Relaxed surfaces of PtY2O5 (C2/m)

Miller indices refer to the conventional cell with roughly a = 11.5 Å, b = 6.0 Å, c = 6.5 Å, beta = 84.6°. A slab's termination, or an adsorbate's site, needn't be the most stable one. Unless it was free, the lattice is the bulk crystal's, which may come from another functional.

A (20-1) slab (30 O, 6 Pt and 12 Y atoms), relaxed in PBEsol:
48
Lattice="5.9287 0 0 2.9643 9.0298 0 0 0 26.0696" pbc="T T F"
O 5.929 3.609 7.847
O 2.964 3.713 7.872
Y 5.929 8.905 7.872
O 1.501 1.237 8.362
O 4.428 1.237 8.362
Y 2.964 5.838 8.519
O 4.434 7.554 8.827
O 7.423 7.554 8.827
Pt 1.477 3.1 9.077
Pt 4.451 3.1 9.077
Y 5.929 0.143 9.509
O 4.396 4.967 9.887
O 7.461 4.967 9.887
O 5.929 2.382 10.293
O 2.964 2.687 10.421
Y 5.929 6.525 10.396
Y 2.964 4.634 11.699
O 5.929 8.465 11.703
O 2.964 8.742 11.796
O 4.497 6.254 12.212
O 7.36 6.254 12.212
Y 5.929 2.012 12.486
O 1.444 3.588 13.035
O 4.485 3.588 13.035
Pt 4.447 8.103 13.035
Pt 7.411 8.103 13.035
Y 5.929 5.163 13.584
O 1.431 0.921 13.857
O 4.497 0.921 13.857
O 5.929 7.463 14.274
Y 2.964 2.541 14.371
O 2.964 7.741 14.366
O 2.964 4.488 15.648
Y 5.929 0.65 15.674
O 5.929 4.794 15.777
O 1.533 2.209 16.183
O 4.396 2.209 16.183
Y 5.929 7.032 16.561
Pt 1.477 4.076 16.993
Pt 4.451 4.076 16.993
O 4.459 8.651 17.242
O 7.398 8.651 17.242
Y 2.964 1.338 17.551
O 4.428 5.938 17.707
O 7.43 5.938 17.707
O 2.964 3.463 18.198
O 5.929 3.566 18.222
Y 2.964 7.3 18.198

A (310) slab (40 O, 8 Pt and 16 Y atoms), relaxed in PBEsol with the first 24 atoms held:
64
Lattice="6.4466 0 0 -0.6228 10.5189 0 0 0 27.9065" pbc="T T F"
O 1.978 4.724 11.984
Y 3.545 3.201 12.295
O 0.404 8.511 12.294
O 4.352 6.828 12.485
Y 2.001 6.928 12.645
Pt 4.89 8.754 12.76
Y 1.954 0.061 12.875
O 6.05 0.162 13.034
Y 0.411 3.788 13.224
O 2.929 8.997 13.226
O 1.978 2.266 13.536
O 0.404 5.932 13.924
O 4.659 4.267 13.983
Pt 4.89 6.248 14.343
O 5.121 8.229 14.703
O 2.929 6.564 14.763
O 1.355 10.23 15.15
O 0.404 3.499 15.46
Y 2.922 8.708 15.462
O 4.352 1.815 15.652
Y 2.001 1.916 15.811
Pt 4.89 3.742 15.926
Y 1.331 5.568 16.042
O 5.427 5.668 16.201
O 5.226 3.998 7.817
O 3.177 6.399 8.008
Pt 4.957 5.779 8.344
O 5.411 7.677 8.739
O 1.895 9.805 8.887
Y 3.381 8.325 9.135
O 1.144 3.013 9.233
O 4.996 1.395 9.363
Y 2.585 1.384 9.534
Pt 5.625 3.286 9.577
O -0.134 5.207 9.644
Y 2.074 5.035 9.657
O 3.662 3.542 10.071
Y 0.318 8.757 10.053
O 1.99 7.249 10.383
O 0.983 0.43 10.787
O 4.601 9.33 10.846
Pt 5.496 0.771 11.202
O 3.518 1.08 11.581
O 5.785 2.731 11.573
O 2.925 3.955 16.332
Y -0.222 9.282 16.453
O 4.111 9.926 16.729
O 1.355 7.76 16.796
O 0.446 0.935 17.164
Pt 4.91 1.211 17.486
O 2.937 1.507 17.876
O 5.172 3.277 17.94
O 1.525 5.213 18.237
Y 2.992 3.624 18.497
O -0.298 9.016 18.774
Y 1.424 7.543 19.142
Y 1.341 0.603 19.218
O 3.719 7.452 19.276
O 5.348 0.591 19.351
Pt 4.192 9.241 19.391
Y 0.083 4.437 19.56
O 2.269 9.637 19.713
O 1.467 2.803 19.802
O 0.364 6.239 20.412

A (60-1) slab (60 O, 12 Pt and 24 Y atoms), relaxed in PBEsol:
96
Lattice="5.9287 0 0 2.9643 20.738 0 0 0 26.7511" pbc="T T F"
O 2.964 19.756 7.867
O 2.964 12.971 8.879
O 1.577 9.269 9.039
O 4.352 9.269 9.039
O 1.487 1.041 9.135
O 4.441 1.041 9.135
Y 5.929 2.567 9.112
Y 2.964 10.88 9.096
O 4.514 17.778 9.092
O 7.344 17.778 9.092
Pt 4.502 19.792 9.05
Pt 7.355 19.792 9.05
Y 2.964 7.592 9.16
Y 5.929 16.258 9.189
O 5.929 4.954 9.386
O 2.964 5.265 9.388
O 5.929 19.858 10.338
O 2.964 19.534 10.53
Y 5.929 8.905 10.556
Y 2.964 17.237 10.562
Pt 1.486 5.145 10.739
Pt 4.442 5.145 10.739
O 4.465 15.527 10.668
O 7.392 15.527 10.668
Y 2.964 1.484 10.768
O 1.422 3.129 10.756
O 4.507 3.129 10.756
O 1.522 7.167 10.777
O 4.407 7.167 10.777
Y 2.964 13.835 10.763
O 5.929 11.22 11.2
O 2.964 11.472 11.225
O 5.929 4.981 12.131
O 2.964 5.309 12.077
Y 5.929 15.042 12.442
O 1.468 0.998 12.524
O 4.461 0.998 12.524
Y 5.929 2.619 12.465
O 1.448 9.333 12.452
O 4.48 9.333 12.452
Pt 4.45 11.351 12.549
Pt 7.407 11.351 12.549
O 4.407 13.375 12.546
O 7.451 13.375 12.546
Y 2.964 7.654 12.578
Y 2.964 20.07 12.656
O 2.964 17.685 12.829
O 5.929 17.404 12.863
O 5.929 11.221 13.922
O 2.964 11.502 13.888
Y 5.929 8.836 14.095
Y 2.964 0.515 14.173
O 1.468 7.171 14.227
O 4.461 7.171 14.227
O 4.486 15.531 14.205
O 7.371 15.531 14.205
Pt 4.443 17.555 14.202
Pt 7.414 17.555 14.202
Y 5.929 5.55 14.286
Y 2.964 13.864 14.309
O 4.413 19.573 14.299
O 7.445 19.573 14.299
O 5.929 3.187 14.62
O 2.964 2.859 14.674
O 5.929 17.434 15.526
O 2.964 17.686 15.551
O 1.522 1.001 15.974
O 4.407 1.001 15.974
Pt 1.486 3.024 16.012
Pt 4.442 3.024 16.012
O 1.422 5.039 15.995
O 4.507 5.039 15.995
Y 2.964 6.685 15.983
Y 5.929 15.071 15.989
O 4.428 13.38 16.083
O 7.429 13.38 16.083
O 5.929 9.373 16.221
Y 5.929 11.669 16.189
Y 2.964 20.001 16.195
O 2.964 9.048 16.413
O 2.964 2.903 17.363
O 5.929 3.214 17.365
Y 2.964 0.576 17.591
Y 5.929 5.601 17.64
O 1.487 7.127 17.616
O 4.441 7.127 17.616
Y 2.964 12.648 17.562
Pt 1.538 9.115 17.701
Pt 4.391 9.115 17.701
O 4.379 11.129 17.659
O 7.478 11.129 17.659
Y 5.929 18.026 17.655
O 4.541 19.637 17.713
O 7.316 19.637 17.713
O 5.929 15.935 17.873
O 5.929 9.15 18.884

A (101) slab (40 O, 8 Pt and 16 Y atoms), relaxed in PBEsol:
64
Lattice="5.9287 0 0 0 12.3813 0 0 0 27.0004" pbc="T T F"
Y 0.136 8.705 8.116
O 1.608 7.127 8.441
O 4.592 7.127 8.441
O 1.512 10.334 8.645
O 4.688 10.334 8.645
Y 0.136 12.126 8.805
Pt 3.1 5.989 8.883
O 1.505 1.344 9.189
O 4.695 1.344 9.189
O 1.662 4.716 9.56
O 4.538 4.716 9.56
Y 0.136 2.925 9.869
Y 0.136 6.302 10.185
O 0.136 8.673 10.359
O 3.1 8.7 10.528
Y 3.1 1.21 10.573
Pt 1.623 9.998 10.642
Pt 4.577 9.998 10.642
O 0.136 11.33 10.855
O 3.1 11.339 10.983
Y 3.1 4.575 11.386
O 1.649 2.794 11.526
O 4.551 2.794 11.526
O 1.587 6.194 11.983
O 4.613 6.194 11.983
O 1.684 9.637 12.625
O 4.516 9.637 12.625
Y 3.1 7.765 12.722
O 3.1 1.107 13.079
O 0.136 1.093 13.387
Y 3.1 11.228 13.398
Pt 1.618 2.418 13.5
Pt 4.582 2.418 13.5
O 3.1 3.744 13.614
Y 0.136 5.99 13.603
O 0.136 3.729 13.921
Y 0.136 9.452 14.279
O 1.552 7.581 14.375
O 4.649 7.581 14.375
O 1.649 11.024 15.018
O 4.551 11.024 15.018
O 1.587 2.043 15.474
O 4.614 2.043 15.474
Y 0.136 0.262 15.614
O 0.136 5.879 16.018
O 3.1 5.888 16.145
Y 0.136 3.627 16.427
Pt 1.613 7.22 16.358
Pt 4.587 7.22 16.358
O 0.136 8.518 16.472
O 3.1 8.545 16.642
Y 3.1 10.916 16.815
Y 3.1 1.911 17.131
O 1.574 0.121 17.441
O 4.627 0.121 17.441
O 1.731 3.492 17.811
O 4.469 3.492 17.811
Pt 0.136 11.229 18.117
Y 3.1 5.092 18.195
O 1.723 6.884 18.356
O 4.477 6.884 18.356
O 1.627 10.091 18.559
O 4.572 10.091 18.559
Y 3.1 8.513 18.884

A (001) slab (20 O, 4 Pt and 8 Y atoms), relaxed in PBEsol with the first 13 atoms held:
32
Lattice="5.9287 0 0 2.9643 5.6524 0 0 0 27.0813" pbc="T T F"
Y 5.929 2.078 11.312
O 1.511 0.355 11.527
O 4.418 0.355 11.527
Y 2.964 4.284 11.742
O 1.526 2.8 12.839
O 4.403 2.8 12.839
Y 2.964 1.074 13.024
O 2.964 4.731 14.057
O 5.929 4.865 14.351
Pt 4.447 3.536 14.731
Pt 7.411 3.536 14.731
O 2.964 2.208 15.11
O 5.929 2.342 15.404
O 2.964 3.769 7.529
O 5.929 4.112 7.98
Pt 4.436 2.861 8.388
Pt 7.421 2.861 8.388
O 2.964 1.565 8.721
O 5.929 1.695 9.072
Y 5.929 5.389 9.892
O 4.515 3.594 10.229
O 7.343 3.594 10.229
Y 2.964 0.378 16.484
O 4.499 4.307 16.588
O 7.359 4.307 16.588
Y 5.929 2.825 17.778
O 1.514 1.03 18.049
O 4.415 1.03 18.049
Y 2.964 4.922 18.064
O 4.335 3.532 19.19
O 7.522 3.532 19.19
Y 2.964 1.981 19.437

A (111) slab (60 O, 12 Pt and 24 Y atoms), relaxed in PBEsol:
96
Lattice="8.6177 0 0 -4.1741 11.9666 0 0 0 27.7926" pbc="T T F"
O 5.304 8.128 7.75
Pt -1.977 6.889 7.89
O -1.152 5.293 8.27
O 1.227 3.706 8.367
O 3.295 9.797 8.359
Y 2.973 7.57 8.716
O -2.515 11.811 8.733
Y 0.514 1.626 8.85
O 3.914 5.661 8.915
O 0.637 10.776 8.851
O 7.215 0.654 9.136
O 1.006 6.711 9.096
Y -3.276 9.867 9.218
O 4.386 1.857 9.291
Y 3.209 3.663 9.424
Pt 0.208 4.95 9.612
Pt 2.314 10.872 9.693
Y 3.368 0.103 10.131
O -0.466 3.149 10.433
Y 5.446 6.001 10.402
O 4.401 7.973 10.41
O 1.959 1.941 10.465
Y -0.102 8.047 10.517
O 1.903 9.027 10.474
Y 6.1 2.017 10.57
O -1.51 9.738 10.69
O 4.942 3.939 10.93
O 1.673 4.634 10.916
O 3.961 10.653 10.859
O -0.925 6.02 10.956
O 1.316 11.907 11.133
Pt 1.018 3.019 11.842
Pt 3.373 8.996 11.81
O 3.106 0.031 12.477
O 5.367 6.011 12.587
O 2.713 7.375 12.781
O -0.37 8.041 12.765
O 0.438 1.394 12.86
O 5.938 2.065 12.858
Y -1.633 9.866 12.899
O 2.59 2.964 13.143
Y 4.713 3.852 13.065
O 4.927 8.916 13.134
O 2.353 9.999 13.232
O 0.108 4.082 13.301
Y -1.099 5.944 13.371
Y 1.126 11.91 13.357
Pt 2.131 1.144 13.896
Pt 4.352 7.128 13.896
Y 7.579 2.346 14.436
Y 1.186 8.311 14.421
O -0.021 10.173 14.491
O 6.352 4.257 14.561
O -2.503 11.292 14.65
O 3.778 5.339 14.659
Y 3.991 10.403 14.728
O 6.941 0.223 14.934
O 3.824 0.894 14.933
Y 1.72 4.39 14.894
O 0.458 6.214 15.028
O 5.992 6.88 15.011
O 3.338 8.244 15.206
O 1.155 2.258 15.316
Pt 5.332 5.26 15.983
Pt -0.931 11.236 15.951
O 7.389 2.348 16.66
O 1.012 8.235 16.837
O 4.744 3.602 16.934
O -1.586 9.622 16.877
O 3.763 10.317 16.862
O 1.597 4.518 17.103
Y 6.779 0.272 17.222
O 2.302 0.347 17.328
O -1.816 5.228 17.318
Y 0.189 6.208 17.276
O 4.304 6.282 17.383
Y 3.259 8.255 17.391
O 0.553 11.107 17.36
Y 0.893 2.185 17.662
Pt 6.39 3.383 18.099
Pt -0.121 9.306 18.18
Y -3.122 10.592 18.369
O -0.125 0.432 18.501
Y 3.363 4.388 18.574
O 5.664 1.635 18.657
O -0.919 7.544 18.697
Y 3.747 0.663 18.943
O -0.55 3.479 18.941
O 4.791 8.594 18.878
O 2.602 2.444 19.06
Y 5.732 6.686 19.077
O 5.41 4.458 19.433
O -1.14 10.549 19.426
O 1.239 8.963 19.523
Pt 2.065 7.367 19.902
O 3.401 6.128 20.042
